Relaxed structures from a DFT study of an adlayer of CHC on Co(0001)

They can include metastable forms and reference structures, such as a clean host or a free molecule. Learned potentials proposed many of the starting structures, and made any amorphous part.

A slab (C2Co64H, net moment 103 μB), relaxed in rev-vdW-DF2 with the first 32 atoms held:
67
Lattice="9.913 0 0 -4.9565 8.5849 0 0 0 22.5" pbc="T T F"
Co 0 1.431 6
Co 2.478 1.431 6
Co 4.957 1.431 6
Co 7.435 1.431 6
Co -1.239 3.577 6
Co 1.239 3.577 6
Co 3.717 3.577 6
Co 6.196 3.577 6
Co -2.478 5.723 6
Co 0 5.723 6
Co 2.478 5.723 6
Co 4.957 5.723 6
Co -3.717 7.87 6
Co -1.239 7.87 6
Co 1.239 7.87 6
Co 3.717 7.87 6
Co 1.239 0.715 8.001
Co 3.717 0.715 8.001
Co 6.196 0.715 8.001
Co 8.674 0.715 8.001
Co 0 2.862 8.001
Co 2.478 2.862 8.001
Co 4.957 2.862 8.001
Co 7.435 2.862 8.001
Co -1.239 5.008 8.001
Co 1.239 5.008 8.001
Co 3.717 5.008 8.001
Co 6.196 5.008 8.001
Co -2.478 7.154 8.001
Co 0 7.154 8.001
Co 2.478 7.154 8.001
Co 4.957 7.154 8.001
Co 0.002 1.426 10.034
Co 4.967 1.425 10.04
Co 7.432 1.426 10.043
Co -1.226 3.572 10.04
Co 6.213 3.573 10.024
Co -2.471 5.719 10.03
Co 0.011 5.715 10.04
Co 2.484 5.724 10.034
Co 4.963 5.718 10.031
Co -3.71 7.867 10.031
Co -1.227 7.857 10.024
Co 1.242 7.874 10.043
Co 3.721 7.867 10.036
Co 2.485 1.434 10.051
Co 1.253 3.569 10.05
Co 3.718 3.569 10.052
Co 3.638 0.648 12.001
Co 1.208 0.704 11.977
Co 8.668 0.714 11.975
Co 0.017 2.855 11.979
Co 7.464 2.871 11.975
Co 4.974 2.964 12.001
Co -1.233 5.004 11.976
Co 1.254 4.997 11.979
Co 3.712 5.04 11.977
Co 6.203 5.018 11.965
Co -2.483 7.142 11.965
Co 0.007 7.125 11.975
Co 2.476 7.16 11.975
Co 4.956 7.154 11.973
Co 6.228 0.697 12.068
Co 2.509 2.844 12.071
C 4.969 1.423 13.181
C 3.814 2.09 13.487
H 3.396 2.332 14.471

A slab (C4Co64H2, net moment 101.9 μB), relaxed in rev-vdW-DF2 with the first 32 atoms held:
70
Lattice="9.913 0 0 -4.9565 8.5849 0 0 0 22.5" pbc="T T F"
Co 0 1.431 6
Co 2.478 1.431 6
Co 4.957 1.431 6
Co 7.435 1.431 6
Co -1.239 3.577 6
Co 1.239 3.577 6
Co 3.717 3.577 6
Co 6.196 3.577 6
Co -2.478 5.723 6
Co 0 5.723 6
Co 2.478 5.723 6
Co 4.957 5.723 6
Co -3.717 7.87 6
Co -1.239 7.87 6
Co 1.239 7.87 6
Co 3.717 7.87 6
Co 1.239 0.715 8.001
Co 3.717 0.715 8.001
Co 6.196 0.715 8.001
Co 8.674 0.715 8.001
Co 0 2.862 8.001
Co 2.478 2.862 8.001
Co 4.957 2.862 8.001
Co 7.435 2.862 8.001
Co -1.239 5.008 8.001
Co 1.239 5.008 8.001
Co 3.717 5.008 8.001
Co 6.196 5.008 8.001
Co -2.478 7.154 8.001
Co 0 7.154 8.001
Co 2.478 7.154 8.001
Co 4.957 7.154 8.001
Co 0.003 1.429 10.023
Co 2.486 1.421 10.029
Co 4.959 1.429 10.023
Co 7.442 1.421 10.029
Co -1.237 3.583 10.032
Co 1.246 3.564 10.017
Co 3.719 3.583 10.032
Co 6.202 3.564 10.017
Co -2.473 5.715 10.037
Co 2.483 5.715 10.037
Co -3.713 7.86 10.048
Co -1.22 7.859 10.029
Co 1.244 7.86 10.048
Co 3.737 7.859 10.029
Co -0.007 5.724 10.056
Co 4.95 5.724 10.056
Co 1.232 0.747 11.969
Co 3.73 0.716 11.96
Co 6.189 0.747 11.969
Co 8.687 0.716 11.96
Co 2.479 2.837 11.964
Co 7.435 2.837 11.964
Co -0.016 2.857 11.953
Co 4.94 2.857 11.953
Co 1.153 4.939 11.987
Co 6.109 4.939 11.988
Co -2.456 7.253 12.002
Co 2.501 7.253 12.002
Co -1.248 4.979 12.071
Co 3.709 4.979 12.071
Co 0.05 7.158 12.053
Co 5.006 7.158 12.053
C -2.502 5.711 13.187
C 2.455 5.711 13.187
C -3.642 6.402 13.48
C 1.314 6.402 13.48
H 0.869 6.636 14.454
H 5.825 6.636 14.454

A slab (C4Co64H2, net moment 102.1 μB), relaxed in rev-vdW-DF2 with the first 32 atoms held:
70
Lattice="9.913 0 0 -4.9565 8.5849 0 0 0 22.5" pbc="T T F"
Co 0 1.431 6
Co 2.478 1.431 6
Co 4.957 1.431 6
Co 7.435 1.431 6
Co -1.239 3.577 6
Co 1.239 3.577 6
Co 3.717 3.577 6
Co 6.196 3.577 6
Co -2.478 5.723 6
Co 0 5.723 6
Co 2.478 5.723 6
Co 4.957 5.723 6
Co -3.717 7.87 6
Co -1.239 7.87 6
Co 1.239 7.87 6
Co 3.717 7.87 6
Co 1.239 0.715 8.001
Co 3.717 0.715 8.001
Co 6.196 0.715 8.001
Co 8.674 0.715 8.001
Co 0 2.862 8.001
Co 2.478 2.862 8.001
Co 4.957 2.862 8.001
Co 7.435 2.862 8.001
Co -1.239 5.008 8.001
Co 1.239 5.008 8.001
Co 3.717 5.008 8.001
Co 6.196 5.008 8.001
Co -2.478 7.154 8.001
Co 0 7.154 8.001
Co 2.478 7.154 8.001
Co 4.957 7.154 8.001
Co 0.006 1.427 10.03
Co 2.474 1.426 10.044
Co 4.951 1.434 10.027
Co 7.434 1.44 10.038
Co -1.247 3.573 10.038
Co 1.251 3.57 10.007
Co 3.719 3.583 10.044
Co 6.201 3.574 10.044
Co -2.483 5.726 10.027
Co -0.001 5.732 10.037
Co 2.484 5.72 10.03
Co 4.952 5.718 10.044
Co -3.715 7.876 10.044
Co -1.234 7.867 10.043
Co 1.231 7.866 10.038
Co 3.729 7.862 10.008
Co 3.719 0.707 11.97
Co 6.156 0.739 11.965
Co 8.602 0.677 11.975
Co 2.506 2.845 11.968
Co -0.003 2.944 11.975
Co 4.964 2.864 11.97
Co -1.279 5.031 11.965
Co 1.167 4.969 11.975
Co 6.197 5 11.97
Co 4.985 7.138 11.968
Co -2.47 7.156 11.97
Co 2.476 7.236 11.975
Co 1.272 0.696 12.063
Co 7.453 2.851 12.064
Co 3.751 4.989 12.063
Co 0.019 7.143 12.063
C 0.019 1.42 13.187
C 2.497 5.713 13.187
C -1.138 2.087 13.477
C 1.34 6.381 13.477
H 8.334 2.342 14.447
H 0.899 6.636 14.447

A slab (C4Co64H2, net moment 101.7 μB), relaxed in rev-vdW-DF2 with the first 32 atoms held:
70
Lattice="9.913 0 0 -4.9565 8.5849 0 0 0 22.5" pbc="T T F"
Co 0 1.431 6
Co 2.478 1.431 6
Co 4.957 1.431 6
Co 7.435 1.431 6
Co -1.239 3.577 6
Co 1.239 3.577 6
Co 3.717 3.577 6
Co 6.196 3.577 6
Co -2.478 5.723 6
Co 0 5.723 6
Co 2.478 5.723 6
Co 4.957 5.723 6
Co -3.717 7.87 6
Co -1.239 7.87 6
Co 1.239 7.87 6
Co 3.717 7.87 6
Co 1.239 0.715 8.001
Co 3.717 0.715 8.001
Co 6.196 0.715 8.001
Co 8.674 0.715 8.001
Co 0 2.862 8.001
Co 2.478 2.862 8.001
Co 4.957 2.862 8.001
Co 7.435 2.862 8.001
Co -1.239 5.008 8.001
Co 1.239 5.008 8.001
Co 3.717 5.008 8.001
Co 6.196 5.008 8.001
Co -2.478 7.154 8.001
Co 0 7.154 8.001
Co 2.478 7.154 8.001
Co 4.957 7.154 8.001
Co 0.008 1.426 10.033
Co 2.476 1.422 10.047
Co 4.97 1.43 10.017
Co 7.444 1.426 10.027
Co -1.23 3.572 10.027
Co 1.245 3.575 10.021
Co 3.719 3.579 10.027
Co 6.199 3.575 10.024
Co -2.47 5.712 10.017
Co 2.486 5.719 10.031
Co 4.955 5.721 10.027
Co -3.711 7.876 10.047
Co -1.227 7.863 10.031
Co 3.723 7.866 10.021
Co 0.003 5.742 10.066
Co 1.225 7.857 10.066
Co 8.694 0.72 11.959
Co 3.743 0.804 11.992
Co 6.216 0.755 11.963
Co 0.006 2.842 11.959
Co 2.478 2.863 11.961
Co 4.961 2.878 11.955
Co 7.438 2.86 11.961
Co -1.263 4.97 11.963
Co 1.167 4.953 11.999
Co 3.762 4.982 12.041
Co 6.183 4.996 11.955
Co -2.542 7.088 11.992
Co 2.489 7.244 11.999
Co 4.955 7.154 11.961
Co 1.261 0.703 12.061
Co 0.055 7.122 12.231
C 2.529 5.694 13.166
C -1.291 7.899 13.189
C 1.389 6.352 13.547
C -2.448 8.568 13.486
H 2.087 0.226 14.468
H 1.047 6.549 14.568

A slab (C4Co64H2, net moment 101.9 μB), relaxed in rev-vdW-DF2 with the first 32 atoms held:
70
Lattice="9.913 0 0 -4.9565 8.5849 0 0 0 22.5" pbc="T T F"
Co 0 1.431 6
Co 2.478 1.431 6
Co 4.957 1.431 6
Co 7.435 1.431 6
Co -1.239 3.577 6
Co 1.239 3.577 6
Co 3.717 3.577 6
Co 6.196 3.577 6
Co -2.478 5.723 6
Co 0 5.723 6
Co 2.478 5.723 6
Co 4.957 5.723 6
Co -3.717 7.87 6
Co -1.239 7.87 6
Co 1.239 7.87 6
Co 3.717 7.87 6
Co 1.239 0.715 8.001
Co 3.717 0.715 8.001
Co 6.196 0.715 8.001
Co 8.674 0.715 8.001
Co 0 2.862 8.001
Co 2.478 2.862 8.001
Co 4.957 2.862 8.001
Co 7.435 2.862 8.001
Co -1.239 5.008 8.001
Co 1.239 5.008 8.001
Co 3.717 5.008 8.001
Co 6.196 5.008 8.001
Co -2.478 7.154 8.001
Co 0 7.154 8.001
Co 2.478 7.154 8.001
Co 4.957 7.154 8.001
Co -0.001 1.437 10.021
Co 2.483 1.436 10.044
Co 4.963 1.425 10.032
Co 7.428 1.424 10.034
Co 3.714 3.572 10.043
Co 6.207 3.575 10.014
Co -2.481 5.73 10.01
Co 0.004 5.719 10.047
Co 2.487 5.733 10.01
Co 4.96 5.725 10.022
Co -3.716 7.876 10.026
Co -1.227 7.853 10.031
Co 1.232 7.869 10.049
Co 3.718 7.877 10.031
Co -1.226 3.573 10.051
Co 1.245 3.569 10.057
Co 6.19 5.022 11.945
Co 3.642 0.646 11.991
Co 1.208 0.722 11.963
Co 8.665 0.734 11.965
Co 7.436 2.862 11.964
Co 4.971 2.959 11.992
Co -1.334 5.027 12.012
Co 1.347 5.031 12.006
Co 3.723 5.042 11.953
Co -0.001 7.117 12.046
Co -2.51 7.165 11.952
Co 2.496 7.185 11.959
Co 4.954 7.163 11.964
Co 6.219 0.689 12.053
Co 0.014 2.843 12.068
Co 2.524 2.837 12.069
C 4.973 1.415 13.176
C 0.018 4.259 13.223
C 3.819 2.086 13.479
C 0.013 5.601 13.475
H 0.014 6.137 14.431
H 3.395 2.334 14.459

A slab (C6Co64H3, net moment 101.1 μB), relaxed in rev-vdW-DF2 with the first 32 atoms held:
73
Lattice="9.913 0 0 -4.9565 8.5849 0 0 0 22.5" pbc="T T F"
Co 0 1.431 6
Co 2.478 1.431 6
Co 4.957 1.431 6
Co 7.435 1.431 6
Co -1.239 3.577 6
Co 1.239 3.577 6
Co 3.717 3.577 6
Co 6.196 3.577 6
Co -2.478 5.723 6
Co 0 5.723 6
Co 2.478 5.723 6
Co 4.957 5.723 6
Co -3.717 7.87 6
Co -1.239 7.87 6
Co 1.239 7.87 6
Co 3.717 7.87 6
Co 1.239 0.715 8.001
Co 3.717 0.715 8.001
Co 6.196 0.715 8.001
Co 8.674 0.715 8.001
Co 0 2.862 8.001
Co 2.478 2.862 8.001
Co 4.957 2.862 8.001
Co 7.435 2.862 8.001
Co -1.239 5.008 8.001
Co 1.239 5.008 8.001
Co 3.717 5.008 8.001
Co 6.196 5.008 8.001
Co -2.478 7.154 8.001
Co 0 7.154 8.001
Co 2.478 7.154 8.001
Co 4.957 7.154 8.001
Co -0.004 1.429 10.027
Co 2.483 1.433 10.037
Co 4.96 1.432 10.018
Co 7.449 1.426 10.031
Co -1.248 3.588 10.011
Co 1.249 3.569 10.027
Co 3.707 3.583 10.039
Co 6.193 3.566 10.017
Co -2.476 5.717 10.029
Co -0.01 5.732 10.042
Co 2.485 5.724 10.034
Co -3.718 7.858 10.034
Co -1.222 7.864 10.019
Co 1.244 7.868 10.041
Co 3.739 7.875 10.027
Co 4.946 5.723 10.057
Co 4.924 2.854 11.95
Co 1.311 0.694 11.989
Co 3.754 0.704 11.95
Co 8.659 0.706 12.04
Co 6.196 0.751 11.96
Co 2.462 2.819 12.049
Co -0.017 2.946 11.963
Co 7.413 2.851 11.952
Co 6.109 4.934 11.992
Co -1.248 4.989 12.042
Co 1.165 4.992 11.972
Co 5.003 7.123 12.038
Co -2.448 7.227 11.98
Co 0.05 7.167 12.045
Co 2.503 7.259 11.986
Co 3.701 4.972 12.066
C -0.042 1.436 13.198
C -2.484 5.696 13.19
C 2.476 5.733 13.198
C 1.107 2.112 13.482
C -3.622 6.39 13.476
C 1.338 6.43 13.478
H 1.544 2.408 14.443
H 0.883 6.686 14.442
H 5.844 6.657 14.441

A slab (C6Co64H3, net moment 100.8 μB), relaxed in rev-vdW-DF2 with the first 32 atoms held:
73
Lattice="9.913 0 0 -4.9565 8.5849 0 0 0 22.5" pbc="T T F"
Co 0 1.431 6
Co 2.478 1.431 6
Co 4.957 1.431 6
Co 7.435 1.431 6
Co -1.239 3.577 6
Co 1.239 3.577 6
Co 3.717 3.577 6
Co 6.196 3.577 6
Co -2.478 5.723 6
Co 0 5.723 6
Co 2.478 5.723 6
Co 4.957 5.723 6
Co -3.717 7.87 6
Co -1.239 7.87 6
Co 1.239 7.87 6
Co 3.717 7.87 6
Co 1.239 0.715 8.001
Co 3.717 0.715 8.001
Co 6.196 0.715 8.001
Co 8.674 0.715 8.001
Co 0 2.862 8.001
Co 2.478 2.862 8.001
Co 4.957 2.862 8.001
Co 7.435 2.862 8.001
Co -1.239 5.008 8.001
Co 1.239 5.008 8.001
Co 3.717 5.008 8.001
Co 6.196 5.008 8.001
Co -2.478 7.154 8.001
Co 0 7.154 8.001
Co 2.478 7.154 8.001
Co 4.957 7.154 8.001
Co 0.022 1.424 10.018
Co 2.481 1.426 10.036
Co 4.964 1.432 10.048
Co 7.432 1.434 10.047
Co -1.248 3.57 10.039
Co 1.235 3.576 10.005
Co 3.729 3.569 10.038
Co 6.196 3.569 10.048
Co -2.483 5.725 10.036
Co 0.005 5.727 10.003
Co 2.486 5.717 10.004
Co 4.955 5.743 10.018
Co -3.715 7.87 10.044
Co -1.253 7.852 10.016
Co 1.242 7.881 10.039
Co 3.725 7.871 10.035
Co 0.013 2.861 11.944
Co 1.241 5.007 11.93
Co 3.713 5.018 11.943
Co -0.003 7.142 11.944
Co 3.807 0.639 11.979
Co 1.25 0.71 12.044
Co 8.693 0.825 11.978
Co 2.472 2.964 11.993
Co -1.141 4.965 11.992
Co 6.092 4.964 11.983
Co -2.488 7.146 12.043
Co 2.398 7.094 11.992
Co 4.962 7.167 12.043
Co 6.249 0.706 12.055
Co 4.923 2.817 12.056
Co 7.42 2.911 12.059
C 2.488 1.423 13.177
C -2.482 5.718 13.177
C 3.717 7.882 13.173
C 3.643 2.09 13.477
C -2.488 4.384 13.477
C 2.562 8.55 13.477
H 7.098 0.198 14.463
H 4.057 2.341 14.461
H 7.435 3.9 14.461

A slab (C6Co64H3, net moment 101.1 μB), relaxed in rev-vdW-DF2 with the first 32 atoms held:
73
Lattice="9.913 0 0 -4.9565 8.5849 0 0 0 22.5" pbc="T T F"
Co 0 1.431 6
Co 2.478 1.431 6
Co 4.957 1.431 6
Co 7.435 1.431 6
Co -1.239 3.577 6
Co 1.239 3.577 6
Co 3.717 3.577 6
Co 6.196 3.577 6
Co -2.478 5.723 6
Co 0 5.723 6
Co 2.478 5.723 6
Co 4.957 5.723 6
Co -3.717 7.87 6
Co -1.239 7.87 6
Co 1.239 7.87 6
Co 3.717 7.87 6
Co 1.239 0.715 8.001
Co 3.717 0.715 8.001
Co 6.196 0.715 8.001
Co 8.674 0.715 8.001
Co 0 2.862 8.001
Co 2.478 2.862 8.001
Co 4.957 2.862 8.001
Co 7.435 2.862 8.001
Co -1.239 5.008 8.001
Co 1.239 5.008 8.001
Co 3.717 5.008 8.001
Co 6.196 5.008 8.001
Co -2.478 7.154 8.001
Co 0 7.154 8.001
Co 2.478 7.154 8.001
Co 4.957 7.154 8.001
Co -0.002 1.425 10.039
Co 2.491 1.435 10.027
Co 4.95 1.413 10.008
Co 7.445 1.427 10.033
Co -1.232 3.585 10.025
Co 1.254 3.577 10.016
Co 3.715 3.573 10.025
Co 6.193 3.588 10.031
Co 2.471 5.727 10.016
Co 4.963 5.722 10.041
Co -3.712 7.869 10.014
Co -1.242 7.867 10.038
Co 1.238 7.868 10.011
Co 3.719 7.875 10.024
Co -2.468 5.699 10.072
Co -0.019 5.709 10.066
Co 1.254 0.72 11.946
Co 6.207 0.707 11.939
Co 1.263 5.011 11.95
Co 2.489 7.181 11.945
Co 4.95 7.201 11.95
Co 3.721 0.726 12.035
Co 0.092 2.829 11.979
Co 2.473 2.842 12.03
Co 5.009 2.8 11.966
Co 7.393 2.824 11.978
Co 3.704 5.118 11.998
Co -2.572 7.099 11.995
Co 0.089 7.115 11.999
Co 8.681 0.739 12.056
Co 6.121 4.995 12.051
Co -1.243 5.062 12.223
C -1.212 3.525 13.201
C 3.679 3.567 13.184
C -1.243 7.897 13.171
C -1.207 2.189 13.487
C 4.838 4.225 13.478
C -1.251 6.581 13.546
H 8.713 1.681 14.459
H 5.285 4.458 14.452
H -1.25 6.186 14.567

A slab (C6Co64H3, net moment 101 μB), relaxed in rev-vdW-DF2 with the first 32 atoms held:
73
Lattice="9.913 0 0 -4.9565 8.5849 0 0 0 22.5" pbc="T T F"
Co 0 1.431 6
Co 2.478 1.431 6
Co 4.957 1.431 6
Co 7.435 1.431 6
Co -1.239 3.577 6
Co 1.239 3.577 6
Co 3.717 3.577 6
Co 6.196 3.577 6
Co -2.478 5.723 6
Co 0 5.723 6
Co 2.478 5.723 6
Co 4.957 5.723 6
Co -3.717 7.87 6
Co -1.239 7.87 6
Co 1.239 7.87 6
Co 3.717 7.87 6
Co 1.239 0.715 8.001
Co 3.717 0.715 8.001
Co 6.196 0.715 8.001
Co 8.674 0.715 8.001
Co 0 2.862 8.001
Co 2.478 2.862 8.001
Co 4.957 2.862 8.001
Co 7.435 2.862 8.001
Co -1.239 5.008 8.001
Co 1.239 5.008 8.001
Co 3.717 5.008 8.001
Co 6.196 5.008 8.001
Co -2.478 7.154 8.001
Co 0 7.154 8.001
Co 2.478 7.154 8.001
Co 4.957 7.154 8.001
Co 0.007 1.427 10.027
Co 2.474 1.424 10.033
Co 4.955 1.432 10.016
Co 7.44 1.433 10.035
Co -1.25 3.584 10.039
Co 1.249 3.571 10
Co 3.721 3.584 10.033
Co 6.206 3.566 10.022
Co -2.476 5.722 10.033
Co -0.012 5.729 10.039
Co 2.485 5.72 10.027
Co -1.224 7.866 10.022
Co 1.24 7.864 10.035
Co 3.735 7.859 10.01
Co 4.952 5.724 10.055
Co -3.72 7.873 10.055
Co 3.722 0.72 11.95
Co 4.955 2.855 11.95
Co 6.159 0.737 11.958
Co 8.61 0.671 11.977
Co 2.501 2.848 11.96
Co 7.451 2.822 12.045
Co -0.004 2.946 11.958
Co 6.119 4.936 11.989
Co 1.164 4.97 11.958
Co 5.002 7.128 12.04
Co 0.043 7.16 12.045
Co 2.485 7.231 11.977
Co -2.454 7.256 11.989
Co 1.265 0.734 12.063
Co -1.251 5.015 12.062
Co 3.714 4.976 12.063
C 0.016 1.451 13.195
C -2.499 5.736 13.191
C 2.469 5.7 13.195
C -1.153 2.094 13.473
C -3.653 6.402 13.475
C 1.328 6.391 13.473
H 8.317 2.374 14.436
H 0.864 6.635 14.436
H 5.811 6.661 14.441

A slab (C8Co64H4, net moment 100.3 μB), relaxed in rev-vdW-DF2 with the first 32 atoms held:
76
Lattice="9.913 0 0 -4.9565 8.5849 0 0 0 22.5" pbc="T T F"
Co 0 1.431 6
Co 2.478 1.431 6
Co 4.957 1.431 6
Co 7.435 1.431 6
Co -1.239 3.577 6
Co 1.239 3.577 6
Co 3.717 3.577 6
Co 6.196 3.577 6
Co -2.478 5.723 6
Co 0 5.723 6
Co 2.478 5.723 6
Co 4.957 5.723 6
Co -3.717 7.87 6
Co -1.239 7.87 6
Co 1.239 7.87 6
Co 3.717 7.87 6
Co 1.239 0.715 8.001
Co 3.717 0.715 8.001
Co 6.196 0.715 8.001
Co 8.674 0.715 8.001
Co 0 2.862 8.001
Co 2.478 2.862 8.001
Co 4.957 2.862 8.001
Co 7.435 2.862 8.001
Co -1.239 5.008 8.001
Co 1.239 5.008 8.001
Co 3.717 5.008 8.001
Co 6.196 5.008 8.001
Co -2.478 7.154 8.001
Co 0 7.154 8.001
Co 2.478 7.154 8.001
Co 4.957 7.154 8.001
Co -0.004 1.429 10.024
Co 2.493 1.434 10.042
Co 4.953 1.429 10.024
Co 7.45 1.434 10.042
Co -1.257 3.583 10.014
Co 1.24 3.568 10.026
Co 3.7 3.583 10.014
Co 6.197 3.568 10.026
Co -2.474 5.72 10.025
Co -0.013 5.727 10.044
Co 2.483 5.72 10.025
Co 4.944 5.727 10.044
Co -3.716 7.861 10.024
Co -1.219 7.876 10.015
Co 1.24 7.861 10.024
Co 3.737 7.876 10.015
Co 1.313 0.693 11.975
Co 3.735 0.689 12.034
Co 6.27 0.693 11.975
Co 8.691 0.689 12.034
Co 2.438 2.838 12.03
Co 7.394 2.838 12.03
Co -0.029 2.939 11.965
Co 4.928 2.939 11.965
Co -1.254 4.979 12.037
Co 1.167 4.987 11.976
Co 3.702 4.978 12.037
Co 6.124 4.986 11.976
Co 0.046 7.132 12.03
Co 5.003 7.132 12.03
Co -2.443 7.23 11.962
Co 2.513 7.23 11.962
C -0.02 1.421 13.205
C 4.936 1.421 13.204
C -2.459 5.718 13.204
C 2.497 5.718 13.203
C 1.117 2.118 13.475
C 6.073 2.118 13.475
C -3.594 6.417 13.477
C 1.363 6.417 13.477
H 1.579 2.406 14.426
H 6.536 2.405 14.426
H 0.904 6.706 14.429
H 5.86 6.706 14.429

A slab (C8Co64H4, net moment 100.2 μB), relaxed in rev-vdW-DF2 with the first 32 atoms held:
76
Lattice="9.913 0 0 -4.9565 8.5849 0 0 0 22.5" pbc="T T F"
Co 0 1.431 6
Co 2.478 1.431 6
Co 4.957 1.431 6
Co 7.435 1.431 6
Co -1.239 3.577 6
Co 1.239 3.577 6
Co 3.717 3.577 6
Co 6.196 3.577 6
Co -2.478 5.723 6
Co 0 5.723 6
Co 2.478 5.723 6
Co 4.957 5.723 6
Co -3.717 7.87 6
Co -1.239 7.87 6
Co 1.239 7.87 6
Co 3.717 7.87 6
Co 1.239 0.715 8.001
Co 3.717 0.715 8.001
Co 6.196 0.715 8.001
Co 8.674 0.715 8.001
Co 0 2.862 8.001
Co 2.478 2.862 8.001
Co 4.957 2.862 8.001
Co 7.435 2.862 8.001
Co -1.239 5.008 8.001
Co 1.239 5.008 8.001
Co 3.717 5.008 8.001
Co 6.196 5.008 8.001
Co -2.478 7.154 8.001
Co 0 7.154 8.001
Co 2.478 7.154 8.001
Co 4.957 7.154 8.001
Co -0.006 1.435 10.039
Co 2.491 1.423 10.002
Co 4.95 1.435 10.039
Co 7.448 1.423 10.003
Co -1.234 3.574 10.022
Co 1.232 3.58 10.039
Co 3.722 3.574 10.022
Co 6.189 3.58 10.039
Co -2.484 5.728 10.039
Co 0.013 5.715 10.002
Co 2.472 5.728 10.039
Co 4.97 5.716 10.003
Co -3.712 7.867 10.022
Co -1.246 7.872 10.039
Co 1.244 7.867 10.022
Co 3.71 7.872 10.04
Co 3.757 0.692 12.036
Co 8.714 0.692 12.035
Co 1.247 0.792 11.961
Co 6.203 0.793 11.961
Co 2.415 2.816 11.961
Co 7.372 2.817 11.961
Co 1.279 4.984 12.036
Co 6.235 4.985 12.035
Co -1.232 5.084 11.962
Co 3.725 5.085 11.961
Co -0.063 7.108 11.961
Co 4.893 7.109 11.961
Co -0.006 2.865 12.051
Co 4.95 2.866 12.051
Co -2.485 7.157 12.051
Co 2.472 7.158 12.051
C -1.241 3.578 13.2
C 3.713 3.579 13.199
C -3.721 7.871 13.2
C 1.235 7.871 13.199
C -2.396 4.244 13.471
C 2.558 4.246 13.47
C -4.875 8.537 13.47
C 0.081 8.538 13.47
H 4.577 0.218 14.429
H 9.534 0.218 14.429
H 2.098 4.511 14.429
H 7.056 4.51 14.43

A slab (C8Co64H4, net moment 99.7 μB), relaxed in rev-vdW-DF2 with the first 32 atoms held:
76
Lattice="9.913 0 0 -4.9565 8.5849 0 0 0 22.5" pbc="T T F"
Co 0 1.431 6
Co 2.478 1.431 6
Co 4.957 1.431 6
Co 7.435 1.431 6
Co -1.239 3.577 6
Co 1.239 3.577 6
Co 3.717 3.577 6
Co 6.196 3.577 6
Co -2.478 5.723 6
Co 0 5.723 6
Co 2.478 5.723 6
Co 4.957 5.723 6
Co -3.717 7.87 6
Co -1.239 7.87 6
Co 1.239 7.87 6
Co 3.717 7.87 6
Co 1.239 0.715 8.001
Co 3.717 0.715 8.001
Co 6.196 0.715 8.001
Co 8.674 0.715 8.001
Co 0 2.862 8.001
Co 2.478 2.862 8.001
Co 4.957 2.862 8.001
Co 7.435 2.862 8.001
Co -1.239 5.008 8.001
Co 1.239 5.008 8.001
Co 3.717 5.008 8.001
Co 6.196 5.008 8.001
Co -2.478 7.154 8.001
Co 0 7.154 8.001
Co 2.478 7.154 8.001
Co 4.957 7.154 8.001
Co -0.014 1.439 10.033
Co 2.484 1.422 10.026
Co 4.942 1.439 10.033
Co 7.441 1.422 10.026
Co -1.221 3.582 10.019
Co 1.244 3.564 10.018
Co 3.736 3.582 10.019
Co 6.2 3.564 10.018
Co -2.472 5.714 10.026
Co -0.014 5.731 10.033
Co 2.484 5.714 10.026
Co 4.942 5.731 10.033
Co -3.713 7.856 10.018
Co -1.22 7.875 10.019
Co 1.244 7.856 10.018
Co 3.736 7.875 10.019
Co 1.142 0.681 11.96
Co 3.708 0.688 12.041
Co 6.098 0.681 11.96
Co 8.664 0.688 12.041
Co 0.041 2.854 12.024
Co 2.498 2.918 11.97
Co 4.997 2.854 12.024
Co 7.455 2.918 11.97
Co -1.249 4.981 12.041
Co 1.142 4.973 11.96
Co 3.708 4.981 12.041
Co 6.098 4.973 11.96
Co 0.04 7.147 12.024
Co 4.997 7.147 12.024
Co -2.458 7.21 11.97
Co 2.498 7.21 11.97
C 2.466 1.401 13.188
C 7.422 1.401 13.188
C -2.49 5.693 13.188
C 2.466 5.694 13.188
C 1.32 2.083 13.469
C 6.277 2.083 13.469
C -3.636 6.375 13.469
C 1.32 6.375 13.469
H 0.865 2.351 14.429
H 5.821 2.351 14.429
H 0.865 6.644 14.429
H 5.822 6.644 14.429

A slab (C8Co64H4, net moment 100.2 μB), relaxed in rev-vdW-DF2 with the first 32 atoms held:
76
Lattice="9.913 0 0 -4.9565 8.5849 0 0 0 22.5" pbc="T T F"
Co 0 1.431 6
Co 2.478 1.431 6
Co 4.957 1.431 6
Co 7.435 1.431 6
Co -1.239 3.577 6
Co 1.239 3.577 6
Co 3.717 3.577 6
Co 6.196 3.577 6
Co -2.478 5.723 6
Co 0 5.723 6
Co 2.478 5.723 6
Co 4.957 5.723 6
Co -3.717 7.87 6
Co -1.239 7.87 6
Co 1.239 7.87 6
Co 3.717 7.87 6
Co 1.239 0.715 8.001
Co 3.717 0.715 8.001
Co 6.196 0.715 8.001
Co 8.674 0.715 8.001
Co 0 2.862 8.001
Co 2.478 2.862 8.001
Co 4.957 2.862 8.001
Co 7.435 2.862 8.001
Co -1.239 5.008 8.001
Co 1.239 5.008 8.001
Co 3.717 5.008 8.001
Co 6.196 5.008 8.001
Co -2.478 7.154 8.001
Co 0 7.154 8.001
Co 2.478 7.154 8.001
Co 4.957 7.154 8.001
Co -0.002 1.428 10.021
Co 2.495 1.434 10.045
Co 4.958 1.431 10.026
Co -1.258 3.581 10.003
Co 1.243 3.567 10.02
Co 3.698 3.587 10.004
Co 6.201 3.566 10.034
Co -2.472 5.719 10.025
Co -0.013 5.727 10.039
Co 2.48 5.72 10.022
Co 4.945 5.727 10.043
Co -3.715 7.861 10.028
Co -1.215 7.876 10.017
Co 1.245 7.859 10.019
Co 3.74 7.874 10.014
Co 7.451 1.43 10.053
Co 1.322 0.693 11.979
Co 3.765 0.708 12.028
Co 6.209 0.659 11.989
Co 8.69 0.684 12.037
Co 2.431 2.838 12.028
Co -0.032 2.936 11.952
Co 4.864 2.923 11.976
Co -1.265 4.979 12.035
Co 1.158 4.982 11.973
Co 3.692 4.98 12.029
Co 6.11 4.976 11.979
Co 0.047 7.127 12.028
Co 5.005 7.131 12.032
Co -2.435 7.242 11.964
Co 2.512 7.237 11.96
Co 7.424 2.852 12.054
C -0.012 1.421 13.196
C 6.18 2.177 13.227
C -2.467 5.732 13.192
C 2.493 5.725 13.192
C 5.02 1.507 13.47
C 1.117 2.132 13.472
C -3.598 6.428 13.478
C 1.352 6.415 13.469
H 4.544 1.235 14.419
H 1.544 2.446 14.431
H 0.902 6.685 14.432
H 5.863 6.709 14.436
